Relaxed structures from a DFT study of Pd on Si's site in SiGe (F-43m)

They can include metastable forms and reference structures, such as a clean host or a free molecule. Learned potentials proposed many of the starting structures, and made any amorphous part.

A periodic cell (Ge108PdSi107), relaxed in HSE06:
216
Lattice="-0.0001 0 -16.6403 16.6402 0 0.0001 0 -16.6402 0" pbc="T T T"
Ge 2.701 -2.701 -16.486
Ge 0.071 -0.07 -16.483
Si 6.916 -15.258 -15.266
Si 12.489 -15.26 -15.255
Si 4.155 -12.497 -15.266
Si 9.704 -12.481 -15.26
Si 15.26 -12.489 -15.255
Si 1.386 -9.707 -15.261
Si 6.932 -9.709 -15.26
Si 12.481 -9.704 -15.26
Si 4.153 -6.924 -15.256
Si 9.709 -6.932 -15.261
Si 15.258 -6.916 -15.267
Si 6.924 -4.153 -15.256
Si 12.497 -4.155 -15.267
Si 9.707 -1.386 -15.261
Si 1.403 -15.235 -15.183
Si 1.37 -4.176 -15.185
Si 4.177 -1.37 -15.184
Si 15.236 -1.402 -15.184
Ge 5.546 -13.867 -13.868
Ge 11.096 -13.866 -13.877
Ge 2.773 -11.1 -13.879
Ge 8.321 -11.091 -13.871
Ge 13.866 -11.096 -13.877
Ge 0 -8.313 -13.88
Ge 5.547 -8.317 -13.877
Ge 11.091 -8.321 -13.871
Ge 8.317 -5.547 -13.877
Ge 13.867 -5.546 -13.868
Ge 11.1 -2.773 -13.88
Ge 8.313 0 -13.879
Ge 2.789 -16.624 -13.811
Ge 13.847 -16.635 -13.833
Ge 16.635 -13.847 -13.833
Ge 2.778 -5.565 -13.834
Ge 5.565 -2.778 -13.834
Ge 16.624 -2.789 -13.812
Si 9.703 -15.253 -12.494
Si 15.248 -15.248 -12.465
Si 1.391 -12.464 -12.467
Si 6.935 -12.478 -12.485
Si 12.477 -12.477 -12.487
Si 4.16 -9.71 -12.494
Si 9.707 -9.707 -12.482
Si 15.253 -9.703 -12.494
Si 1.381 -6.949 -12.467
Si 6.936 -6.936 -12.487
Si 12.478 -6.935 -12.485
Si 4.165 -4.165 -12.465
Si 9.71 -4.16 -12.494
Si 1.386 -1.386 -12.457
Si 6.949 -1.381 -12.467
Si 12.464 -1.391 -12.467
Si 4.176 -15.237 -12.448
Si 15.237 -4.176 -12.448
Ge 5.562 -16.636 -11.081
Ge 11.079 -16.637 -11.096
Ge 16.636 -16.636 -11.083
Ge 2.777 -13.851 -11.081
Ge 8.324 -13.865 -11.1
Ge 13.858 -13.858 -11.089
Ge 5.548 -11.089 -11.1
Ge 11.093 -11.093 -11.094
Ge 16.637 -11.079 -11.096
Ge 2.776 -8.334 -11.096
Ge 8.32 -8.32 -11.095
Ge 13.865 -8.324 -11.1
Ge 5.555 -5.555 -11.09
Ge 16.636 -5.562 -11.081
Ge 11.089 -5.548 -11.1
Ge 2.777 -2.777 -11.083
Ge 8.334 -2.776 -11.096
Ge 13.851 -2.777 -11.081
Si 1.386 -15.244 -9.707
Si 6.947 -15.248 -9.701
Si 12.466 -15.248 -9.714
Si 4.165 -12.466 -9.701
Si 9.707 -12.48 -9.707
Si 15.248 -12.466 -9.714
Si 1.386 -9.707 -9.707
Si 6.933 -9.707 -9.707
Si 12.48 -9.707 -9.707
Si 4.165 -6.947 -9.714
Si 9.707 -6.933 -9.707
Si 15.248 -6.947 -9.701
Si 1.386 -4.169 -9.707
Si 6.947 -4.165 -9.714
Si 12.466 -4.165 -9.701
Si 4.169 -1.386 -9.707
Si 9.706 -1.387 -9.707
Si 15.244 -1.386 -9.707
Ge 2.777 -16.636 -8.332
Ge 8.334 -16.637 -8.319
Ge 13.851 -16.636 -8.334
Ge 5.555 -13.858 -8.325
Ge 11.089 -13.865 -8.314
Ge 16.636 -13.851 -8.334
Ge 2.776 -11.08 -8.319
Ge 8.32 -11.093 -8.32
Ge 13.865 -11.089 -8.314
Ge 5.548 -8.324 -8.315
Ge 11.093 -8.32 -8.32
Ge 16.637 -8.334 -8.319
Ge 2.777 -5.562 -8.334
Ge 13.858 -5.555 -8.325
Ge 8.324 -5.548 -8.315
Ge 5.562 -2.777 -8.334
Ge 11.079 -2.776 -8.319
Ge 16.636 -2.777 -8.332
Si 15.237 -15.237 -6.966
Si 4.176 -4.176 -6.967
Si 1.386 -1.387 -6.958
Si 9.711 -15.253 -6.92
Si 4.165 -15.248 -6.95
Si 1.381 -12.465 -6.948
Si 6.936 -12.478 -6.928
Si 12.478 -12.478 -6.929
Si 4.16 -9.703 -6.921
Si 9.707 -9.707 -6.933
Si 15.253 -9.711 -6.92
Si 1.391 -6.949 -6.948
Si 6.935 -6.935 -6.929
Si 12.477 -6.936 -6.928
Si 9.703 -4.161 -6.921
Si 15.248 -4.165 -6.95
Si 6.949 -1.392 -6.948
Si 12.464 -1.382 -6.948
Ge 5.566 -16.635 -5.581
Ge 16.624 -16.624 -5.603
Ge 2.778 -13.848 -5.581
Ge 16.635 -5.566 -5.582
Ge 2.789 -2.789 -5.603
Ge 13.847 -2.779 -5.581
Ge 8.317 -13.866 -5.537
Ge 13.867 -13.868 -5.547
Ge 0 -11.1 -5.535
Ge 5.547 -11.096 -5.537
Ge 11.092 -11.092 -5.543
Ge 2.773 -8.314 -5.535
Ge 8.322 -8.322 -5.543
Ge 13.866 -8.317 -5.537
Ge 5.546 -5.546 -5.547
Ge 11.096 -5.547 -5.538
Ge 8.314 -2.773 -5.535
Ge 11.1 0 -5.535
Si 6.925 -15.261 -4.159
Si 1.37 -15.237 -4.23
Si 4.153 -12.489 -4.159
Si 9.709 -12.481 -4.154
Si 1.386 -9.707 -4.154
Si 6.932 -9.704 -4.154
Si 12.481 -9.709 -4.154
Si 9.704 -6.932 -4.154
Si 15.26 -6.925 -4.159
Si 1.403 -4.178 -4.232
Si 12.489 -4.153 -4.159
Si 4.177 -1.403 -4.231
Si 9.707 -1.387 -4.154
Si 15.236 -1.371 -4.231
Si 12.497 -15.259 -4.148
Si 15.258 -12.497 -4.148
Si 4.155 -6.916 -4.148
Si 6.916 -4.155 -4.148
Ge 0.072 -2.703 -2.931
Ge 2.702 -0.072 -2.929
Ge 0.013 -13.897 -2.77
Ge 5.5 -13.914 -2.769
Ge 11.101 -13.871 -2.771
Ge 2.771 -11.099 -2.77
Ge 8.31 -11.103 -2.77
Ge 13.871 -11.101 -2.771
Ge 0.002 -8.314 -2.77
Ge 5.542 -8.313 -2.771
Ge 11.103 -8.31 -2.77
Ge 2.76 -5.516 -2.771
Ge 8.313 -5.542 -2.771
Ge 13.914 -5.5 -2.769
Ge 5.516 -2.76 -2.77
Ge 11.099 -2.771 -2.77
Ge 8.314 -0.002 -2.77
Ge 13.898 -0.013 -2.77
Si 4.067 -15.346 -1.412
Si 9.707 -15.256 -1.387
Si 15.346 -15.346 -1.362
Si 1.387 -12.494 -1.387
Si 6.909 -12.505 -1.392
Si 12.505 -12.505 -1.382
Si 4.158 -9.707 -1.387
Si 9.707 -9.707 -1.387
Si 15.256 -9.707 -1.387
Si 1.387 -6.919 -1.387
Si 6.908 -6.908 -1.382
Si 12.505 -6.909 -1.392
Si 9.707 -4.158 -1.387
Si 4.067 -4.067 -1.362
Si 15.346 -4.067 -1.413
Pd 1.384 -1.386 -1.387
Si 6.919 -1.387 -1.387
Si 12.494 -1.387 -1.387
Ge 2.76 -13.897 -0.004
Ge 8.313 -13.871 -0.004
Ge 13.914 -13.913 -0.005
Ge 0.002 -11.099 -0.005
Ge 5.542 -11.1 -0.004
Ge 11.103 -11.103 -0.004
Ge 2.771 -8.314 -0.005
Ge 8.31 -8.31 -0.004
Ge 13.871 -8.313 -0.004
Ge 0.013 -5.516 -0.004
Ge 5.5 -5.499 -0.005
Ge 11.101 -5.542 -0.004
Ge 8.314 -2.771 -0.004
Ge 13.898 -2.76 -0.004
Ge 5.516 -0.013 -0.004
Ge 11.099 -0.002 -0.004

A periodic cell (Ge108PdSi107, charge +1, net moment 1 μB), relaxed in HSE06:
216
Lattice="-0.0001 0 -16.6403 16.6402 0 0.0001 0 -16.6402 0" pbc="T T T"
Ge 2.776 -8.322 -16.638
Ge 8.329 -8.33 -16.636
Ge 5.572 -5.572 -16.625
Ge 0.013 -5.545 -16.636
Ge 2.855 -2.85 -16.558
Ge 8.322 -2.776 -16.637
Ge 5.547 -0.013 -16.635
Si 1.409 -15.276 -15.279
Si 6.931 -15.255 -15.253
Si 12.48 -15.256 -15.261
Si 4.163 -12.477 -15.25
Si 9.707 -12.483 -15.256
Si 15.256 -12.481 -15.261
Si 1.387 -9.706 -15.253
Si 6.938 -9.713 -15.252
Si 12.483 -9.707 -15.256
Si 9.713 -6.938 -15.252
Si 15.256 -6.93 -15.254
Si 12.477 -4.164 -15.25
Si 9.706 -1.387 -15.253
Si 15.275 -1.41 -15.278
Si 4.166 -6.944 -15.247
Si 1.397 -4.189 -15.224
Si 6.944 -4.167 -15.247
Si 4.192 -1.397 -15.221
Ge 13.881 -16.636 -13.884
Ge 5.546 -13.869 -13.868
Ge 11.094 -13.869 -13.869
Ge 16.636 -13.881 -13.884
Ge 2.773 -11.093 -13.868
Ge 8.323 -11.098 -13.865
Ge 13.869 -11.094 -13.869
Ge 0.002 -8.319 -13.868
Ge 5.553 -8.329 -13.861
Ge 11.098 -8.323 -13.865
Ge 8.329 -5.553 -13.861
Ge 13.869 -5.546 -13.868
Ge 0.013 -2.778 -13.867
Ge 11.093 -2.774 -13.867
Ge 2.779 -0.013 -13.867
Ge 8.319 -0.002 -13.867
Ge 2.788 -5.573 -13.841
Ge 5.574 -2.789 -13.839
Si 4.16 -15.255 -12.482
Si 9.706 -15.255 -12.484
Si 15.258 -15.258 -12.485
Si 1.391 -12.489 -12.491
Si 6.934 -12.484 -12.48
Si 12.48 -12.48 -12.485
Si 4.162 -9.713 -12.476
Si 9.708 -9.708 -12.48
Si 15.255 -9.706 -12.484
Si 1.387 -6.948 -12.466
Si 6.937 -6.937 -12.477
Si 12.484 -6.934 -12.48
Si 4.167 -4.167 -12.469
Si 9.713 -4.162 -12.476
Si 15.255 -4.16 -12.482
Si 1.389 -1.389 -12.477
Si 6.949 -1.387 -12.465
Si 12.489 -1.391 -12.491
Ge 2.773 -13.869 -11.096
Ge 8.32 -13.869 -11.093
Ge 13.866 -13.866 -11.101
Ge 0 -11.096 -11.102
Ge 5.549 -11.098 -11.091
Ge 11.094 -11.094 -11.094
Ge 2.778 -8.33 -11.084
Ge 8.323 -8.323 -11.091
Ge 13.869 -8.32 -11.094
Ge 5.553 -5.553 -11.084
Ge 0.002 -5.547 -11.095
Ge 11.098 -5.549 -11.091
Ge 2.776 -2.776 -11.092
Ge 8.33 -2.778 -11.084
Ge 13.869 -2.774 -11.096
Ge 0.002 -0.002 -11.095
Ge 5.546 -0.002 -11.094
Ge 11.096 0 -11.102
Si 1.385 -15.252 -9.71
Si 6.93 -15.255 -9.708
Si 12.476 -15.251 -9.715
Si 4.158 -12.483 -9.706
Si 9.705 -12.48 -9.709
Si 15.251 -12.476 -9.715
Si 1.385 -9.71 -9.703
Si 6.933 -9.708 -9.705
Si 12.48 -9.705 -9.709
Si 4.162 -6.938 -9.701
Si 9.708 -6.933 -9.705
Si 15.255 -6.93 -9.708
Si 1.387 -4.161 -9.707
Si 6.938 -4.162 -9.701
Si 12.483 -4.158 -9.707
Si 4.161 -1.387 -9.707
Si 9.71 -1.386 -9.703
Si 15.252 -1.385 -9.71
Ge 13.861 -16.637 -8.33
Ge 5.545 -13.868 -8.319
Ge 11.09 -13.866 -8.324
Ge 16.637 -13.861 -8.33
Ge 2.774 -11.094 -8.319
Ge 8.319 -11.094 -8.32
Ge 13.865 -11.09 -8.324
Ge 0 -8.312 -8.317
Ge 5.548 -8.323 -8.315
Ge 11.094 -8.319 -8.32
Ge 2.773 -5.546 -8.32
Ge 8.323 -5.549 -8.315
Ge 13.868 -5.545 -8.32
Ge -0.001 -2.772 -8.326
Ge 5.546 -2.774 -8.32
Ge 11.093 -2.774 -8.32
Ge 2.771 0.001 -8.326
Ge 8.312 0 -8.317
Si 15.24 -15.24 -6.952
Si 4.153 -15.256 -6.933
Si 9.699 -15.251 -6.937
Si 1.376 -12.474 -6.94
Si 6.929 -12.48 -6.933
Si 12.474 -12.475 -6.939
Si 4.157 -9.707 -6.93
Si 9.704 -9.705 -6.934
Si 15.251 -9.699 -6.937
Si 1.391 -6.923 -6.924
Si 6.934 -6.934 -6.93
Si 12.48 -6.929 -6.934
Si 4.163 -4.164 -6.937
Si 9.707 -4.158 -6.931
Si 15.256 -4.153 -6.934
Si 1.383 -1.383 -6.941
Si 6.923 -1.391 -6.924
Si 12.472 -1.376 -6.941
Ge 11.083 -16.637 -5.553
Ge 16.627 -16.627 -5.576
Ge 2.775 -13.855 -5.559
Ge 13.86 -13.86 -5.554
Ge 16.637 -11.084 -5.552
Ge 2.772 -2.772 -5.559
Ge 13.853 -2.775 -5.561
Ge 5.53 -16.635 -5.533
Ge 8.313 -13.866 -5.548
Ge 5.545 -11.094 -5.545
Ge 11.09 -11.09 -5.548
Ge 2.773 -8.317 -5.544
Ge 8.32 -8.32 -5.544
Ge 13.866 -8.313 -5.548
Ge 5.546 -5.546 -5.544
Ge 11.094 -5.545 -5.545
Ge 16.635 -5.53 -5.533
Ge 8.317 -2.774 -5.544
Si 6.928 -15.258 -4.155
Si 1.347 -15.228 -4.187
Si 12.462 -15.24 -4.173
Si 4.152 -12.481 -4.157
Si 9.699 -12.476 -4.162
Si 15.24 -12.462 -4.173
Si 1.385 -9.703 -4.162
Si 6.93 -9.706 -4.159
Si 12.476 -9.699 -4.162
Si 4.16 -6.93 -4.158
Si 9.706 -6.93 -4.159
Si 15.258 -6.929 -4.155
Si 6.931 -4.16 -4.158
Si 12.48 -4.153 -4.158
Si 9.703 -1.385 -4.162
Si 15.224 -1.347 -4.189
Si 1.408 -4.134 -4.139
Si 4.135 -1.41 -4.139
Ge 2.72 -16.609 -2.806
Ge 13.838 -16.627 -2.787
Ge 5.53 -13.881 -2.778
Ge 11.083 -13.861 -2.776
Ge 16.627 -13.839 -2.786
Ge 2.771 -11.088 -2.774
Ge 8.311 -11.096 -2.774
Ge 13.861 -11.084 -2.776
Ge 0.002 -8.319 -2.772
Ge 5.546 -8.319 -2.771
Ge 11.096 -8.312 -2.774
Ge 2.778 -5.545 -2.76
Ge 8.319 -5.546 -2.771
Ge 13.881 -5.53 -2.778
Ge 5.546 -2.778 -2.76
Ge 11.088 -2.772 -2.774
Ge 16.604 -2.718 -2.809
Ge 8.319 -0.002 -2.772
Si 4.134 -15.276 -1.364
Si 9.703 -15.252 -1.388
Si 15.228 -15.228 -1.426
Si 1.383 -12.473 -1.39
Si 6.923 -12.489 -1.382
Si 12.474 -12.474 -1.397
Si 4.16 -9.706 -1.386
Si 9.71 -9.71 -1.388
Si 15.252 -9.704 -1.388
Si 1.389 -6.936 -1.384
Si 6.948 -6.948 -1.386
Si 12.489 -6.923 -1.382
Si 4.189 -4.188 -1.375
Si 9.706 -4.161 -1.386
Si 15.275 -4.134 -1.365
Si 6.936 -1.389 -1.384
Si 12.473 -1.383 -1.391
Pd 1.44 -1.444 -1.334
Ge 16.608 -16.609 -0.053
Ge 2.772 -13.855 -0.002
Ge 8.317 -13.869 0
Ge 13.855 -13.855 0.001
Ge 0 -11.088 -0.002
Ge 5.546 -11.093 0
Ge 11.094 -11.094 0.001
Ge 13.87 -8.317 0
Ge 11.093 -5.546 0
Ge 13.854 -2.772 -0.002
Ge 11.088 0.001 -0.002

A periodic cell (Ge108PdSi107, charge -2), relaxed in HSE06:
216
Lattice="-0.0001 0 -16.6403 16.6402 0 0.0001 0 -16.6402 0" pbc="T T T"
Ge 13.862 -2.771 -16.631
Ge 2.834 -2.6 -16.58
Ge 16.582 -0.173 -16.582
Ge 5.552 -0.001 -16.631
Si 1.341 -15.338 -15.279
Si 6.94 -15.249 -15.259
Si 4.135 -12.523 -15.279
Si 9.71 -12.467 -15.255
Si 15.259 -12.5 -15.259
Si 1.387 -9.706 -15.265
Si 6.918 -9.713 -15.259
Si 12.496 -9.699 -15.259
Si 4.154 -6.912 -15.259
Si 9.704 -6.945 -15.255
Si 15.279 -6.889 -15.279
Si 12.474 -4.163 -15.259
Si 1.433 -4.074 -15.279
Si 9.707 -1.386 -15.254
Si 12.478 -15.25 -15.249
Si 6.936 -4.162 -15.249
Si 4.249 -1.386 -15.165
Si 15.166 -1.385 -15.166
Ge 8.324 -16.637 -13.865
Ge 0.015 -13.891 -13.88
Ge 5.542 -13.871 -13.871
Ge 11.092 -13.858 -13.87
Ge 2.77 -11.109 -13.885
Ge 8.314 -11.088 -13.869
Ge 13.878 -11.098 -13.877
Ge 0.004 -8.303 -13.885
Ge 5.536 -8.314 -13.877
Ge 11.099 -8.324 -13.87
Ge 8.322 -5.554 -13.87
Ge 2.759 -5.521 -13.879
Ge 13.872 -5.541 -13.871
Ge 11.09 -2.776 -13.866
Ge 16.631 -2.771 -13.862
Ge 2.783 -0.001 -13.861
Ge 13.809 -16.635 -13.808
Ge 5.606 -2.777 -13.808
Si 15.249 -15.25 -12.477
Si 4.154 -15.249 -12.474
Si 9.709 -15.248 -12.481
Si 1.38 -12.484 -12.487
Si 6.928 -12.479 -12.485
Si 12.485 -12.475 -12.484
Si 4.154 -9.713 -12.496
Si 9.707 -9.706 -12.481
Si 15.26 -9.699 -12.496
Si 1.394 -6.928 -12.487
Si 6.929 -6.937 -12.484
Si 12.486 -6.933 -12.486
Si 4.165 -4.162 -12.477
Si 9.705 -4.164 -12.481
Si 15.26 -4.163 -12.474
Si 1.387 -1.386 -12.479
Si 6.968 -1.382 -12.445
Si 12.446 -1.39 -12.446
Ge 0.001 -16.637 -11.093
Ge 5.548 -16.637 -11.09
Ge 11.078 -16.636 -11.078
Ge 2.774 -13.855 -11.09
Ge 8.317 -13.864 -11.097
Ge 13.87 -13.859 -11.092
Ge 0.003 -11.086 -11.102
Ge 5.544 -11.088 -11.099
Ge 11.094 -11.094 -11.094
Ge 2.771 -8.327 -11.102
Ge 8.319 -8.319 -11.094
Ge 13.87 -8.324 -11.099
Ge 0 -5.557 -11.09
Ge 5.544 -5.554 -11.092
Ge 11.097 -5.548 -11.097
Ge 2.773 -2.775 -11.093
Ge 8.336 -2.776 -11.078
Ge 13.866 -2.775 -11.09
Si 1.387 -15.247 -9.707
Si 6.932 -15.248 -9.705
Si 12.482 -15.248 -9.708
Si 4.158 -12.467 -9.704
Si 9.707 -12.481 -9.707
Si 15.255 -12.467 -9.71
Si 1.387 -9.706 -9.707
Si 6.932 -9.706 -9.707
Si 12.482 -9.706 -9.707
Si 4.158 -6.945 -9.709
Si 9.707 -6.931 -9.707
Si 15.255 -6.945 -9.704
Si 1.387 -4.165 -9.707
Si 6.932 -4.164 -9.708
Si 12.482 -4.164 -9.705
Si 4.159 -1.386 -9.706
Si 9.707 -1.386 -9.707
Si 15.254 -1.386 -9.707
Ge 2.773 -16.637 -8.32
Ge 8.336 -16.636 -8.335
Ge 13.866 -16.637 -8.323
Ge 0 -13.856 -8.323
Ge 5.543 -13.858 -8.321
Ge 11.097 -13.864 -8.316
Ge 2.771 -11.086 -8.311
Ge 8.319 -11.094 -8.319
Ge 13.87 -11.088 -8.314
Ge 0.003 -8.327 -8.311
Ge 5.544 -8.324 -8.314
Ge 11.094 -8.319 -8.319
Ge 2.774 -5.557 -8.323
Ge 13.87 -5.554 -8.322
Ge 8.317 -5.548 -8.316
Ge 0 -2.775 -8.321
Ge 5.548 -2.776 -8.323
Ge 11.078 -2.776 -8.336
Si 6.968 -1.39 -6.967
Si 12.445 -1.382 -6.968
Si 4.165 -15.25 -6.936
Si 9.705 -15.248 -6.932
Si 15.259 -15.249 -6.939
Si 1.394 -12.484 -6.926
Si 6.929 -12.475 -6.929
Si 12.486 -12.479 -6.928
Si 4.154 -9.699 -6.917
Si 9.707 -9.706 -6.932
Si 15.259 -9.713 -6.917
Si 1.38 -6.928 -6.926
Si 6.928 -6.933 -6.928
Si 12.484 -6.937 -6.929
Si 4.154 -4.163 -6.939
Si 9.708 -4.164 -6.932
Si 15.249 -4.162 -6.936
Si 1.387 -1.386 -6.934
Ge 5.605 -16.635 -5.605
Ge 2.782 -2.771 -5.551
Ge 13.808 -2.777 -5.606
Ge 16.631 -0.001 -5.552
Ge 11.09 -16.637 -5.548
Ge 2.759 -13.891 -5.534
Ge 8.322 -13.859 -5.543
Ge 13.871 -13.871 -5.542
Ge 0.004 -11.109 -5.528
Ge 5.536 -11.098 -5.536
Ge 11.099 -11.088 -5.544
Ge 2.77 -8.303 -5.528
Ge 8.314 -8.324 -5.544
Ge 13.878 -8.314 -5.536
Ge 11.092 -5.554 -5.543
Ge 0.014 -5.521 -5.534
Ge 5.542 -5.541 -5.542
Ge 8.323 -2.775 -5.548
Si 6.936 -15.25 -4.164
Si 12.474 -15.249 -4.154
Si 4.154 -12.5 -4.154
Si 9.704 -12.467 -4.158
Si 6.917 -9.699 -4.154
Si 12.496 -9.713 -4.154
Si 9.71 -6.945 -4.158
Si 15.259 -6.912 -4.154
Si 6.939 -4.163 -4.154
Si 12.477 -4.162 -4.165
Si 4.248 -1.385 -4.248
Si 9.707 -1.386 -4.159
Si 15.165 -1.387 -4.248
Si 1.433 -15.338 -4.134
Si 15.279 -12.523 -4.134
Si 1.387 -9.706 -4.148
Si 4.134 -6.889 -4.134
Si 1.34 -4.075 -4.134
Ge 8.321 -16.637 -2.773
Ge 0.019 -13.95 -2.754
Ge 5.534 -13.891 -2.759
Ge 11.09 -13.856 -2.773
Ge 2.766 -11.11 -2.766
Ge 8.311 -11.086 -2.77
Ge 13.885 -11.109 -2.77
Ge 0.007 -8.302 -2.766
Ge 5.528 -8.303 -2.77
Ge 11.102 -8.327 -2.77
Ge 8.323 -5.557 -2.773
Ge 2.754 -5.462 -2.754
Ge 13.879 -5.521 -2.759
Ge 5.552 -2.771 -2.782
Ge 11.093 -2.775 -2.773
Ge 16.581 -2.6 -2.833
Ge 2.832 -0.173 -2.831
Ge 13.862 -0.001 -2.783
Si 4.134 -15.338 -1.432
Si 9.707 -15.247 -1.386
Si 1.387 -12.52 -1.387
Si 6.926 -12.484 -1.393
Si 12.488 -12.484 -1.38
Si 4.148 -9.706 -1.386
Si 9.707 -9.706 -1.386
Si 15.266 -9.706 -1.386
Si 1.387 -6.892 -1.386
Si 6.926 -6.928 -1.379
Si 12.487 -6.928 -1.394
Si 9.707 -4.165 -1.386
Si 15.279 -4.075 -1.433
Pd 1.387 -1.389 -1.386
Si 6.934 -1.386 -1.386
Si 12.479 -1.386 -1.387
Si 15.28 -15.338 -1.34
Si 4.134 -4.074 -1.34
Ge 11.093 -16.637 0
Ge 2.754 -13.95 -0.019
Ge 8.324 -13.855 0
Ge 13.88 -13.891 -0.014
Ge 0.007 -11.11 -0.007
Ge 5.528 -11.109 -0.003
Ge 11.103 -11.086 -0.002
Ge 2.767 -8.302 -0.007
Ge 8.311 -8.327 -0.002
Ge 13.885 -8.303 -0.003
Ge 11.09 -5.557 0
Ge 0.019 -5.462 -0.019
Ge 5.534 -5.521 -0.014
Ge 8.321 -2.775 0
